Relaxed surfaces of InGa5F12O6H6 (P-3)

Miller indices refer to the conventional cell with roughly a = 5.1 Å, c = 13.4 Å. A slab's termination, or an adsorbate's site, needn't be the most stable one. Unless it was free, the lattice is the bulk crystal's, which may come from another functional.

A (01-12) slab (36 F, 15 Ga, 18 H, 3 In and 18 O atoms), relaxed in r2SCAN:
90
Lattice="5.1281 0 0 0 16.1758 0 0 0 25.7516" pbc="T T F"
H 1.185 4.534 6.988
F 1.807 2.469 7.281
F 0.418 10.987 7.394
O 1.188 5.366 7.479
H 2.853 5.832 8.049
H 4.68 13.506 8.259
O 3.555 6.368 8.504
O 4.059 14.148 8.629
F 3.647 0.603 8.741
F 4.183 3.72 8.721
F 4.008 9.013 8.683
H 2.156 15.454 8.674
Ga 0.073 5.351 8.919
F 3.433 11.627 8.861
O 1.524 14.766 8.946
Ga 5.111 10.516 9.027
In 2.505 2.539 9.104
Ga 2.665 7.817 9.331
F 1.533 9.361 9.294
Ga 2.544 13.174 9.313
Ga 5.001 15.643 9.388
F 0.987 1.015 9.631
F 0.961 12.245 9.573
O 1.051 6.831 9.79
F 1.399 4.106 9.874
H 1.344 6.377 10.598
F 4.454 5.237 10.935
F 4.663 10.443 10.869
H 3.871 6.815 11.022
F 3.149 2.057 11.08
O 3.41 7.68 11.053
F 3.045 13.271 11.08
H 3.856 0.334 11.16
O 4.406 15.705 11.152
H 1.29 0.629 11.463
H 0.587 8.304 11.561
O 1.074 8.767 12.258
F 1.547 11.475 12.343
O 1.502 0.447 12.392
F 1.067 3.156 12.392
F 1.636 6.121 12.443
F 0.993 14.024 12.642
Ga 0.04 10.32 12.745
Ga 2.63 7.787 12.802
Ga 2.498 1.968 12.95
In 0 4.877 12.876
Ga 2.564 12.965 12.876
Ga 5.088 15.61 13.007
F 4.135 11.907 13.109
F 3.492 3.633 13.309
F 4.062 6.598 13.36
O 3.626 9.308 13.36
F 3.581 14.455 13.409
O 4.054 0.988 13.494
H 4.541 1.451 14.191
H 3.838 9.125 14.288
H 1.272 9.42 14.592
O 0.722 10.225 14.6
O 1.718 2.075 14.698
H 1.257 2.94 14.729
F 1.979 7.697 14.672
F 2.083 12.659 14.672
F 0.674 4.517 14.816
F 0.465 15.487 14.883
H 3.784 3.377 15.154
F 3.73 5.649 15.877
O 4.077 2.924 15.961
F 4.141 8.74 16.121
F 4.167 13.685 16.179
Ga 2.463 1.937 16.421
Ga 0.127 10.287 16.364
Ga 2.585 12.756 16.438
F 3.595 0.394 16.458
In 2.623 7.216 16.647
Ga 0.017 15.414 16.725
Ga 5.055 4.403 16.832
O 3.605 11.164 16.806
F 1.695 14.304 16.891
F 0.946 6.035 17.03
F 1.481 9.151 17.011
F 1.12 0.741 17.068
H 2.972 10.476 17.077
O 1.069 11.782 17.122
O 1.573 3.386 17.248
H 0.448 12.425 17.493
H 2.275 3.922 17.703
O 3.94 4.389 18.273
F 4.71 14.943 18.357
F 3.321 7.286 18.471
H 3.943 5.221 18.763

A (10-10) slab (36 F, 15 Ga, 18 H, 3 In and 18 O atoms), relaxed in r2SCAN with the first 30 atoms held:
90
Lattice="5.1281 0 0 0 13.519 0 0 0 27.2851" pbc="T T F"
H 3.762 2.815 11.611
F 1.56 5.705 11.88
F 3.508 12.236 11.891
In 0 0 12.147
O 3.219 3.449 12.099
Ga 0 6.76 12.147
O 1.909 10.07 12.196
F 1.62 1.283 12.404
F 3.568 7.814 12.415
H 1.366 10.704 12.684
H 3.981 10.704 13.062
F 4.096 1.283 13.422
F 1.012 7.814 13.365
Ga 2.564 2.565 13.628
H 0.218 2.815 13.598
F 4.58 5.705 13.633
Ga 2.564 8.89 13.628
F 0.588 12.236 13.679
O 0.912 3.449 13.825
O 4.132 10.07 13.776
O 1.652 10.07 14.911
O 3.56 3.449 14.96
F 1.976 1.283 15.057
Ga 0 4.629 15.108
F 3.113 7.814 15.103
H 2.346 10.704 15.138
Ga 0 10.955 15.108
F 3.596 12.236 15.314
F 1.552 5.705 15.371
H 3.711 2.815 15.674
F 1.772 13.028 6.449
F 3.258 6.247 6.836
H 4.14 8.824 6.914
H 1.044 2.617 6.981
O 3.74 8.847 7.79
O 1.369 2.411 7.864
F 0.986 7.783 8.036
In 2.271 0.408 8.092
F 4.172 1.194 8.073
Ga 2.709 7.151 8.225
H 1.988 9.918 8.477
H 3.069 3.411 8.563
F 2.023 5.642 9.196
F 2.94 12.298 9.232
Ga 0.032 2.396 9.294
O 3.699 3.597 9.276
Ga 4.983 8.878 9.306
O 1.42 10.045 9.25
F 1.182 0.807 9.766
F 3.434 7.701 9.812
O 4.15 10.206 10.35
O 1.078 3.37 10.519
H 4.784 10.932 10.464
Ga 2.453 10.975 10.606
Ga 2.594 4.593 10.686
F 0.614 7.848 10.703
F 4.241 1.375 10.769
F 0.895 12.087 10.916
F 4.176 5.632 10.975
H 1.317 2.718 11.195
H 1.257 2.927 16.204
F 4.1 5.693 16.335
F 0.949 12.238 16.325
H 3.603 9.605 16.439
In 2.609 0.013 16.589
F 4.251 1.256 16.644
O 0.604 3.492 16.637
Ga 2.566 6.783 16.566
O 4.451 10.026 16.627
F 1.036 7.848 16.744
H 1.25 10.988 17.498
F 3.607 7.847 17.733
F 1.602 1.349 17.837
O 1.566 10.229 18.013
Ga 5.057 2.449 18.117
H 2.735 2.492 18.054
O 3.3 3.29 18.088
F 2.002 5.837 18.104
Ga 0.104 8.915 18.063
F 3.068 12.425 18.304
Ga 2.401 4.439 19.193
F 4.51 1.23 19.279
Ga 2.666 10.902 19.315
F 0.787 8.006 19.436
O 4.226 9.986 19.411
O 0.774 3.651 19.455
H 0.127 4.065 20.053
H 4.509 9.698 20.287
F 3.522 4.878 20.462
F 1.929 11.283 20.833

A (11-20) slab (48 F, 20 Ga, 24 H, 4 In and 24 O atoms), relaxed in r2SCAN:
120
Lattice="8.8821 0 0 0 13.519 0 0 0 25.2724" pbc="T T F"
H 1.641 8.249 7.116
H 7.527 11.518 7.089
H 4.54 9.879 7.226
O 6.597 11.251 7.17
O 2.598 8.303 7.251
F 0.266 12.309 7.256
F 5.712 5.218 7.515
F 8.772 8.016 7.691
F 7.697 1.535 7.99
F 1.775 1.27 8.113
F 0.573 5.447 8.202
O 4.503 9.963 8.188
In 8.809 0.015 8.744
H 7.485 2.688 8.848
Ga 5.951 11.014 8.788
O 4.48 2.896 8.864
Ga 3.077 8.854 8.859
Ga 5.767 4.343 8.989
H 1.199 4.384 8.993
Ga 2.689 2.439 9.093
Ga 0.194 6.989 9.097
H 5.016 2.139 9.175
O 7.211 3.378 9.55
F 4.689 12.337 9.641
F 7.351 12.276 9.63
O 1.636 3.756 9.668
F 4.274 7.72 9.808
F 1.624 7.878 9.841
H 3.28 10.989 9.776
F 7.553 7.707 9.966
F 1.269 12.447 9.997
O 2.766 10.245 10.124
H 8.285 10.769 10.193
F 5.504 5.499 10.364
F 8.638 1.233 10.493
F 3.045 1.276 10.487
O 6.098 10.103 10.453
F 5.911 1.289 10.632
F 0.218 5.787 10.648
O 8.771 10.096 10.7
F 2.957 5.662 10.892
H 5.983 10.805 11.112
Ga 1.447 11.003 11.239
Ga 7.445 2.518 11.258
Ga 4.411 6.755 11.411
Ga 7.345 8.943 11.41
In 4.513 13.467 11.397
Ga 1.451 4.6 11.456
H 2.824 2.624 11.752
O 0.032 3.424 12.02
F 5.896 7.789 11.956
F 2.983 12.21 11.958
O 6.111 3.455 12.244
F 3.156 7.879 12.242
H 5.347 2.867 12.337
O 2.719 3.389 12.334
F 8.622 7.872 12.374
F 0.222 12.195 12.374
F 5.831 12.239 12.402
H 0.487 2.781 12.584
H 3.954 10.738 12.688
F 4.219 1.324 12.898
F 7.492 1.28 12.871
F 4.701 5.647 12.899
O 1.722 10.13 12.939
H 7.977 10.652 12.935
F 1.285 5.64 13.031
O 7.213 10.064 13.028
F 1.458 1.309 13.314
F 7.427 5.73 13.316
O 4.409 10.095 13.252
H 1.617 10.895 13.521
Ga 2.99 8.919 13.817
In 8.81 0.052 13.875
Ga 5.978 4.576 13.863
Ga 0.03 6.764 13.861
Ga 2.994 2.516 14.033
Ga 5.878 11.001 14.015
H 7.341 2.714 14.16
F 1.484 7.857 14.38
O 4.553 3.423 14.572
F 4.223 7.732 14.624
F 7.412 12.23 14.641
O 7.225 3.416 14.819
F 1.396 12.243 14.785
F 4.686 12.286 14.78
F 7.82 8.02 14.908
H 5.038 2.75 15.08
O 1.675 3.274 15.148
F 3.172 1.072 15.276
F 5.771 5.813 15.306
F 2.817 5.641 15.431
H 1.161 2.53 15.496
F 0.167 5.799 15.464
F 5.972 1.243 15.643
F 8.634 1.182 15.631
O 2.805 9.763 15.604
O 6.112 10.141 15.722
H 8.308 11.38 16.098
Ga 4.247 6.53 16.175
Ga 1.752 11.08 16.179
H 3.242 9.135 16.279
Ga 7.556 9.176 16.284
Ga 1.364 4.665 16.414
O 8.843 10.623 16.408
H 5.838 10.832 16.425
Ga 7.373 2.505 16.485
In 4.515 13.504 16.528
O 8.821 3.556 17.084
F 3.868 8.072 17.07
F 2.666 12.249 17.16
F 5.627 11.984 17.282
F 4.551 5.503 17.582
F 7.611 8.301 17.757
F 4.175 1.21 18.016
H 8.783 3.64 18.046
O 1.843 5.216 18.022
O 6.726 2.269 18.103
H 5.797 2.001 18.184
H 2.8 5.27 18.156
